Relaxed surfaces of Ti12W16C19 (R3m)

Miller indices refer to the conventional cell with roughly a = 6.0 Å, c = 51.9 Å. A slab's termination, or an adsorbate's site, needn't be the most stable one. Unless it was free, the lattice is the bulk crystal's, which may come from another functional.

A (10-14) slab (57 C, 36 Ti and 48 W atoms), relaxed in r2SCAN with the first 51 atoms held:
141
Lattice="5.9831 0 0 0 18.5915 0 0 0 28.7722" pbc="T T F"
W 1.504 17.303 11.781
W 4.479 17.303 11.781
W 0 9.314 12.181
W 2.992 9.321 12.18
W 1.465 1.533 12.526
W 4.518 1.533 12.526
C 1.496 10.765 12.533
C 4.487 10.765 12.533
C 2.992 2.959 12.854
Ti 0 12.286 12.854
Ti 2.992 12.289 12.854
Ti 1.539 4.522 13.198
Ti 4.445 4.522 13.198
C 1.495 13.784 13.184
C 4.488 13.784 13.184
C 0 5.978 13.517
C 2.992 5.976 13.519
Ti 0 15.273 13.513
Ti 2.992 15.273 13.519
C 1.495 16.797 13.84
C 4.489 16.797 13.84
W 1.492 7.429 13.87
W 4.491 7.429 13.87
W 0 18.211 14.204
W 2.992 18.261 14.174
W 1.497 10.278 14.589
W 4.486 10.278 14.589
W 0 2.476 14.882
W 2.992 2.52 14.903
C 0 11.728 14.938
C 2.992 11.73 14.937
C 1.485 3.929 15.276
C 4.498 3.929 15.276
Ti 1.496 13.251 15.258
Ti 4.487 13.251 15.258
Ti 2.992 5.457 15.535
Ti 0 5.414 15.605
C 0 14.744 15.591
C 2.992 14.747 15.591
C 1.497 6.942 15.924
C 4.486 6.942 15.924
Ti 1.5 16.239 15.926
Ti 4.483 16.239 15.926
C 0 17.759 16.243
C 2.992 17.772 16.24
W 0 8.39 16.27
W 2.992 8.372 16.281
W 1.488 0.637 16.592
W 4.495 0.637 16.592
W 0 11.247 16.991
W 2.992 11.24 16.992
C 1.498 8.759 7.64
C 4.485 8.759 7.64
W 0 7.364 7.733
W 2.992 7.368 7.704
C 0 0.975 7.979
Ti 0 10.279 8.089
Ti 2.992 10.275 8.089
W 1.512 18.176 8.247
W 4.471 18.176 8.247
C 1.495 11.76 8.275
C 4.488 11.76 8.275
Ti 1.445 2.513 8.47
Ti 4.538 2.513 8.47
C 2.992 4.007 8.516
C 0 3.996 8.623
Ti 0 13.179 8.699
Ti 2.992 13.174 8.702
C 1.495 14.755 8.879
C 4.488 14.755 8.879
W 1.511 5.383 9.039
W 4.472 5.383 9.039
W 2.992 16.05 9.322
W 0 16.114 9.333
W 1.497 8.331 9.824
W 4.486 8.331 9.824
C 0 9.797 10.118
C 2.992 9.799 10.119
W 0 0.591 10.225
W 2.992 0.583 10.155
C 1.49 2.06 10.497
C 4.493 2.06 10.497
Ti 1.496 11.288 10.46
Ti 4.487 11.288 10.46
C 0 12.784 10.738
C 2.992 12.779 10.739
Ti 0 3.567 10.761
Ti 2.992 3.506 10.85
C 1.496 5.035 11.103
C 4.487 5.035 11.103
Ti 1.49 14.253 11.139
Ti 4.494 14.253 11.139
C 0 15.826 11.383
C 2.992 15.819 11.371
W 0 6.467 11.485
W 2.992 6.471 11.463
W 1.523 3.464 17.341
W 4.46 3.464 17.341
C 1.498 12.706 17.382
C 4.485 12.706 17.382
Ti 0 14.258 17.639
Ti 2.992 14.255 17.641
C 0 4.89 17.671
Ti 1.458 6.463 17.98
Ti 4.525 6.463 17.98
C 1.496 15.739 18.039
C 4.487 15.739 18.039
C 0 7.895 18.323
C 2.992 7.897 18.332
Ti 0 17.225 18.31
Ti 2.992 17.227 18.303
C 1.496 0.126 18.648
C 4.487 0.126 18.648
W 1.496 9.372 18.62
W 4.487 9.372 18.62
W 0 1.617 18.882
W 2.992 1.588 18.933
W 1.493 12.401 19.442
W 4.49 12.401 19.442
W 2.992 4.544 19.603
W 0 4.592 19.712
C 0 13.734 19.896
C 2.992 13.734 19.887
Ti 1.497 15.327 20.07
Ti 4.486 15.327 20.07
C 1.503 5.904 20.178
C 4.48 5.904 20.178
Ti 2.992 7.425 20.347
Ti 0 7.443 20.376
C 0 16.76 20.495
C 2.992 16.756 20.496
W 0 10.341 20.705
W 2.992 10.348 20.672
Ti 1.491 18.251 20.675
Ti 4.492 18.251 20.675
C 1.492 8.946 20.806
C 4.491 8.946 20.806
W 1.51 2.593 20.962
W 4.473 2.593 20.962
C 0 1.203 21.094
C 2.992 1.183 21.123

A (10-14) slab (57 C, 36 Ti and 48 W atoms), relaxed in r2SCAN with the first 51 atoms held:
141
Lattice="5.9831 0 0 0 18.5915 0 0 0 28.7858" pbc="T T F"
W 0 16.335 11.765
W 2.992 16.285 11.795
W 1.494 8.353 12.18
W 4.489 8.353 12.18
W 0 0.595 12.494
W 2.992 0.551 12.473
C 0 9.804 12.529
C 2.992 9.802 12.53
Ti 1.496 11.326 12.85
Ti 4.488 11.326 12.85
C 1.506 2.003 12.867
C 4.477 2.003 12.867
Ti 0 3.531 13.126
Ti 2.992 3.489 13.196
C 0 12.822 13.182
C 2.992 12.818 13.183
C 1.495 5.016 13.516
C 4.488 5.016 13.516
Ti 1.491 14.313 13.517
Ti 4.492 14.313 13.517
C 0 15.846 13.831
C 2.992 15.834 13.834
W 0 6.447 13.872
W 2.992 6.464 13.861
W 1.504 17.303 14.183
W 4.479 17.303 14.183
W 0 9.314 14.583
W 2.992 9.321 14.582
W 1.465 1.533 14.928
W 4.518 1.533 14.928
C 1.496 10.765 14.935
C 4.487 10.765 14.935
C 2.992 2.959 15.255
Ti 0 12.286 15.256
Ti 2.992 12.289 15.255
Ti 1.539 4.522 15.6
Ti 4.445 4.522 15.6
C 1.495 13.784 15.586
C 4.488 13.784 15.586
C 0 5.978 15.919
C 2.992 5.976 15.921
Ti 0 15.273 15.915
Ti 2.992 15.273 15.921
C 1.495 16.797 16.242
C 4.489 16.797 16.242
W 1.492 7.429 16.272
W 4.491 7.429 16.272
W 0 18.211 16.605
W 2.992 18.261 16.575
W 1.497 10.278 16.991
W 4.486 10.278 16.991
C 0 7.784 7.646
C 2.992 7.785 7.647
W 1.495 6.389 7.749
W 4.488 6.389 7.749
C 1.498 0.015 8.013
C 4.485 0.015 8.013
Ti 1.497 9.307 8.09
Ti 4.486 9.307 8.09
W 2.992 17.239 8.163
C 0 10.797 8.273
C 2.992 10.795 8.275
W 0 17.198 8.26
Ti 0 1.508 8.44
Ti 2.992 1.512 8.387
C 1.497 3.04 8.549
C 4.486 3.04 8.549
Ti 1.495 12.217 8.699
Ti 4.488 12.217 8.699
C 0 13.805 8.886
C 2.992 13.8 8.866
W 0 4.378 9.031
W 2.992 4.359 9.03
W 1.506 15.12 9.34
W 4.477 15.12 9.34
W 0 7.363 9.831
W 2.992 7.363 9.835
C 1.495 8.832 10.118
C 4.488 8.832 10.118
W 1.503 18.214 10.219
W 4.48 18.214 10.219
C 0 1.078 10.457
Ti 0 10.331 10.459
Ti 2.992 10.328 10.46
C 1.497 11.813 10.735
C 4.486 11.813 10.735
Ti 1.47 2.575 10.818
Ti 4.513 2.575 10.818
C 0 4.044 11.11
C 2.992 4.06 11.087
Ti 0 13.294 11.137
Ti 2.992 13.288 11.14
C 1.491 14.846 11.393
C 4.492 14.846 11.393
W 1.497 5.509 11.472
W 4.486 5.509 11.472
W 0 2.496 17.268
W 2.992 2.514 17.286
C 0 11.74 17.378
C 2.992 11.742 17.38
Ti 1.495 13.294 17.635
Ti 4.488 13.294 17.635
C 1.486 3.941 17.658
C 4.498 3.941 17.658
Ti 0 5.422 17.959
Ti 2.992 5.428 17.952
C 0 14.768 18.039
C 2.992 14.771 18.033
C 1.497 6.921 18.331
C 4.486 6.921 18.331
Ti 1.5 16.264 18.316
Ti 4.484 16.264 18.316
W 0 8.395 18.615
W 2.992 8.382 18.628
C 0 17.755 18.657
C 2.992 17.769 18.653
W 1.49 0.651 18.948
W 4.493 0.651 18.948
W 0 11.427 19.435
W 2.992 11.427 19.435
W 1.478 3.488 19.696
W 4.505 3.488 19.696
C 1.496 12.761 19.885
C 4.487 12.761 19.885
Ti 0 14.35 20.064
Ti 2.992 14.35 20.063
C 0 4.889 20.228
Ti 1.432 6.52 20.36
Ti 4.551 6.52 20.36
C 1.496 15.782 20.492
C 4.487 15.782 20.492
W 1.505 9.371 20.694
W 4.478 9.371 20.694
Ti 0 17.265 20.679
Ti 2.992 17.266 20.674
C 2.992 7.927 20.811
C 0 7.958 20.801
C 1.493 0.201 21.132
C 4.49 0.201 21.132
W 0 1.589 21.082
W 2.992 1.604 21.064

A (10-17) slab (57 C, 36 Ti and 48 W atoms), relaxed in r2SCAN with the first 47 atoms held:
141
Lattice="5.9831 0 0 -2.9916 21.0734 0 0 0 25.4623" pbc="T T F"
C 0 12.281 11.614
C 2.992 12.27 11.62
W -1.504 13.78 11.624
W 1.504 13.78 11.624
C 0 0.176 11.658
C 2.992 0.178 11.655
W 1.499 1.671 11.668
W 4.484 1.671 11.668
W 1.494 4.609 11.718
W 4.489 4.609 11.718
C 0 6.102 11.725
C 2.992 6.1 11.726
Ti 1.496 7.656 11.69
Ti 4.488 7.656 11.69
C 0 9.189 11.672
C 2.992 9.185 11.674
Ti -1.491 10.717 11.658
Ti 1.491 10.717 11.658
W -1.465 16.697 11.705
W 1.465 16.697 11.705
C 2.992 18.16 11.698
Ti -1.539 19.76 11.677
Ti 1.539 19.76 11.677
Ti 0 0.131 13.738
C -1.495 13.758 13.744
C 1.495 13.758 13.744
W 2.992 15.258 13.735
Ti 2.992 0.105 13.817
C 1.495 1.665 13.779
C 4.488 1.665 13.779
W 0 3.14 13.8
W 2.992 3.154 13.785
W 0 6.093 13.837
W 2.992 6.1 13.835
C 1.496 7.586 13.848
C 4.487 7.586 13.848
Ti 0 9.14 13.814
Ti 2.992 9.143 13.813
C -1.495 10.674 13.793
C 1.495 10.674 13.793
Ti 0 12.199 13.774
Ti 2.992 12.2 13.779
W 0 15.217 13.775
W 0 18.153 13.784
W 2.992 18.201 13.794
C -1.485 19.657 13.835
C 1.485 19.657 13.835
C 2.992 18.328 7.243
C 0 6.17 7.332
C 2.992 6.172 7.33
C 0 9.378 7.251
C 2.992 9.375 7.26
C 0 15.08 7.343
C 0 18.307 7.28
C 0 3.018 7.377
C 2.992 3.023 7.368
Ti 1.496 7.671 7.429
Ti 4.487 7.671 7.429
Ti 1.496 4.643 7.475
Ti 4.487 4.643 7.475
W -1.494 10.745 7.517
W 1.494 10.745 7.517
Ti -1.437 16.81 7.468
Ti 1.437 16.81 7.468
W -1.483 19.744 7.536
W 1.483 19.744 7.536
W 1.502 1.623 7.633
W 4.481 1.623 7.633
W -1.601 13.682 7.619
W 1.601 13.682 7.619
C 1.496 7.677 9.495
C 4.487 7.677 9.495
C -1.494 10.748 9.521
C 1.494 10.748 9.521
W 0 12.329 9.523
W 0 15.206 9.543
W 2.992 15.181 9.544
Ti 0 18.205 9.526
C -1.501 19.756 9.538
C 1.501 19.756 9.538
W 0 0.222 9.575
W 2.992 0.221 9.584
W 0 3.107 9.589
W 2.992 3.102 9.59
C 1.495 4.598 9.572
C 4.488 4.598 9.572
Ti 0 6.137 9.568
Ti 2.992 6.133 9.57
Ti 0 9.19 9.579
Ti 2.992 9.183 9.58
W 2.992 12.258 9.575
C -1.501 16.678 9.559
C 1.501 16.678 9.559
Ti 2.992 18.19 9.611
C 2.992 0.066 15.936
Ti 1.532 1.681 15.888
Ti 4.451 1.681 15.888
C 0 3.163 15.93
C 2.992 3.169 15.917
W 1.492 4.663 15.92
W 4.491 4.663 15.92
W 1.5 7.539 15.924
W 4.483 7.539 15.924
Ti -1.496 10.668 15.89
Ti 1.496 10.668 15.89
Ti -1.499 13.723 15.898
Ti 1.499 13.723 15.898
C 0 15.263 15.896
C 2.992 15.262 15.89
W -1.497 16.765 15.878
W 1.497 16.765 15.878
W -1.482 19.62 15.922
W 1.482 19.62 15.922
C 0 9.096 15.964
C 2.992 9.098 15.964
C 0 12.182 15.972
C 2.992 12.182 15.968
W 0 0.023 17.644
W 0 18.231 17.78
W 2.992 0.173 17.934
W 0 6.108 17.867
W 2.992 6.155 17.886
W 2.992 18.216 17.933
Ti 0 3.084 18.009
Ti 2.992 3.145 18.016
W 0 9.145 17.962
W 2.992 9.136 17.966
Ti 0 12.198 18.035
Ti 2.992 12.192 18.035
Ti 0 15.206 17.99
Ti 2.992 15.219 17.976
C 1.479 1.483 18.145
C 4.504 1.483 18.145
C 1.5 4.72 18.14
C 4.483 4.72 18.14
C -1.496 13.696 18.134
C 1.496 13.696 18.134
C -1.493 16.841 18.105
C 1.493 16.841 18.105
C 1.494 10.499 18.228
C 4.489 10.499 18.228

A (1 0 -1 10) slab (57 C, 36 Ti and 48 W atoms), relaxed in r2SCAN with the first 51 atoms held:
141
Lattice="5.9831 0 0 0 24.4178 0 0 0 25.5924" pbc="T T F"
W 1.497 19.921 10.897
W 4.486 19.921 10.897
W 0 6.341 11.033
W 2.992 6.307 11.08
C 1.497 4.865 11.302
C 4.486 4.865 11.302
W 1.492 17.019 11.359
W 4.491 17.019 11.359
Ti 0 3.337 11.608
Ti 2.992 3.335 11.603
C 0 15.547 11.606
C 2.992 15.546 11.609
C 1.496 1.837 11.887
C 4.487 1.837 11.887
Ti 1.539 14.082 11.887
Ti 4.445 14.082 11.887
Ti 0 0.332 12.172
Ti 2.992 0.33 12.174
C 2.992 12.51 12.186
W 1.465 11.071 12.447
W 4.518 11.071 12.447
C 1.496 23.223 12.478
C 4.487 23.223 12.478
W 0 21.758 12.723
W 2.992 21.751 12.726
W 1.504 8.184 12.874
W 4.479 8.184 12.874
C 0 6.706 13.124
C 2.992 6.696 13.132
W 0 18.847 13.186
W 2.992 18.836 13.203
Ti 1.491 5.174 13.44
Ti 4.492 5.174 13.44
C 1.497 17.38 13.439
C 4.486 17.38 13.439
C 0 3.671 13.719
C 2.992 3.667 13.721
Ti 0 15.851 13.747
Ti 2.992 15.862 13.666
Ti 1.496 2.165 14.003
Ti 4.488 2.165 14.003
C 1.485 14.356 14.03
C 4.498 14.356 14.03
W 0 12.866 14.24
W 2.992 12.914 14.242
C 0 0.64 14.308
C 2.992 0.638 14.309
W 1.494 23.586 14.56
W 4.489 23.586 14.56
W 0 9.972 14.742
W 2.992 10.006 14.695
C 1.499 1.166 7.569
C 4.484 1.166 7.569
W 0 2.543 7.556
W 2.992 2.556 7.555
C 2.992 11.801 7.841
C 0 11.823 7.864
W 1.501 13.25 7.871
W 4.482 13.25 7.871
Ti 0 23.987 8.002
Ti 2.992 23.994 8.001
C 1.496 22.504 8.148
C 4.487 22.504 8.148
Ti 1.44 10.385 8.302
Ti 4.543 10.385 8.302
C 0 8.701 8.438
Ti 0 21.041 8.547
Ti 2.992 21.048 8.544
C 1.494 19.44 8.727
C 4.489 19.44 8.727
W 1.59 7.386 8.938
W 4.393 7.386 8.938
W 1.418 4.564 9.214
W 4.565 4.564 9.214
W 0 18.103 9.233
W 2.992 18.13 9.23
C 0 2.986 9.488
C 2.992 3.061 9.462
W 0 15.242 9.515
W 2.992 15.271 9.506
Ti 1.5 1.461 9.836
Ti 4.483 1.461 9.836
C 1.507 13.729 9.781
C 4.476 13.729 9.781
C 0 24.381 10.033
C 2.992 24.381 10.031
Ti 0 12.17 10.069
Ti 2.992 12.15 10.146
C 1.498 10.668 10.37
C 4.485 10.668 10.37
Ti 1.495 22.88 10.358
Ti 4.488 22.88 10.358
W 0 9.205 10.599
W 2.992 9.183 10.593
C 0 21.375 10.615
C 2.992 21.376 10.616
C 1.498 8.545 14.991
C 4.485 8.545 14.991
W 1.497 20.714 15.008
W 4.486 20.714 15.008
Ti 0 7.041 15.244
Ti 2.992 7.046 15.246
C 0 19.237 15.272
C 2.992 19.246 15.268
Ti 1.472 17.754 15.514
Ti 4.511 17.754 15.514
C 1.494 5.545 15.573
C 4.489 5.545 15.573
Ti 0 4.049 15.771
Ti 2.992 4.049 15.769
C 0 16.077 15.878
C 1.497 2.49 16.127
C 4.486 2.49 16.127
W 1.608 14.654 16.118
W 4.375 14.654 16.118
W 0 0.97 16.403
W 2.992 0.966 16.403
W 1.48 11.819 16.364
W 4.503 11.819 16.364
W 0 22.505 16.698
W 2.992 22.482 16.681
C 0 10.477 16.891
C 2.992 10.504 16.885
Ti 1.5 8.889 17.065
Ti 4.483 8.889 17.065
C 1.49 21.165 17.191
C 4.493 21.165 17.191
Ti 0 19.591 17.337
Ti 2.992 19.589 17.323
C 0 7.424 17.465
C 2.992 7.427 17.463
W 2.992 16.639 17.526
Ti 1.495 5.943 17.606
Ti 4.488 5.943 17.606
W 0 16.681 17.744
C 1.497 18.043 17.753
C 4.486 18.043 17.753
W 1.496 2.967 18.05
W 4.487 2.967 18.05
C 0 4.351 18.043
C 2.992 4.35 18.041

A (10-11) slab (38 C, 24 Ti and 32 W atoms), relaxed in r2SCAN with the first 37 atoms held:
94
Lattice="5.9831 0 0 -2.9916 17.3464 0 0 0 25.7661" pbc="T T F"
C 0 14.635 11.04
C 2.992 14.633 11.04
W 1.465 6.024 11.052
W 4.518 6.024 11.052
C 1.495 2.462 11.391
C 4.489 2.462 11.391
W 0 11.037 11.4
W 2.992 11.057 11.394
C 2.992 7.303 11.762
Ti -1.496 16.008 11.77
Ti 1.496 16.008 11.77
W 0 3.719 12.132
W 2.992 3.775 12.117
C 0 0.003 12.504
C 2.992 0.007 12.505
Ti 1.539 8.708 12.526
Ti 4.445 8.708 12.526
W 0 13.595 12.878
W 2.992 13.602 12.879
Ti 1.5 1.347 13.24
Ti 4.483 1.347 13.24
C 0 10.019 13.236
C 2.992 10.017 13.238
W 0 6.276 13.577
W 2.992 6.313 13.609
C -1.496 14.891 13.618
C 1.496 14.891 13.618
C 0 2.72 13.967
C 2.992 2.733 13.967
W -1.492 11.315 13.978
W 1.492 11.315 13.978
Ti 0 16.263 14.349
Ti 2.992 16.266 14.349
C 1.485 7.563 14.357
C 4.498 7.563 14.357
W 1.488 4.035 14.709
W 4.495 4.035 14.709
Ti 1.496 8.168 7.441
Ti 4.487 8.168 7.441
C 0 9.512 7.945
C 2.992 9.532 7.943
W 0 13.005 8.049
W 2.992 13.007 8.041
C 0 3.823 8.404
C 2.992 3.876 8.388
C -1.497 14.368 8.384
C 1.497 14.368 8.384
W 2.992 5.888 8.531
W 0 5.862 8.577
W -1.503 10.749 8.801
W 1.503 10.749 8.801
C 1.492 7.119 9.231
C 4.491 7.119 9.231
Ti 0 15.696 9.239
Ti 2.992 15.693 9.239
W 1.5 3.669 9.637
W 4.483 3.669 9.637
Ti 0 8.466 9.885
C -1.497 17.076 9.859
C 1.497 17.076 9.859
Ti 2.992 8.406 9.984
W -1.496 13.322 10.34
W 1.496 13.322 10.34
Ti 0 0.975 10.664
Ti 2.992 0.982 10.66
C -1.496 9.779 10.666
C 1.496 9.779 10.666
C 1.496 0.24 15.123
C 4.488 0.24 15.123
Ti 2.992 8.949 15.131
Ti 0 8.995 15.053
W -1.496 13.969 15.513
W 1.496 13.969 15.513
Ti 0 1.618 15.802
Ti 2.992 1.611 15.794
C -1.495 10.301 15.937
C 1.495 10.301 15.937
W 1.596 6.437 16.124
W 4.387 6.437 16.124
W 0 11.68 16.239
W 2.992 11.667 16.253
C 0 15.144 16.341
C 2.992 15.142 16.347
C 1.504 2.947 16.572
C 4.479 2.947 16.572
Ti -1.495 16.579 16.921
Ti 1.495 16.579 16.921
W 2.992 4.273 17.063
W 0 4.255 17.204
C 0 6.347 17.269
C 0 0.574 17.798
C 2.992 0.57 17.803
Ti 1.492 1.848 18.304
Ti 4.491 1.848 18.304
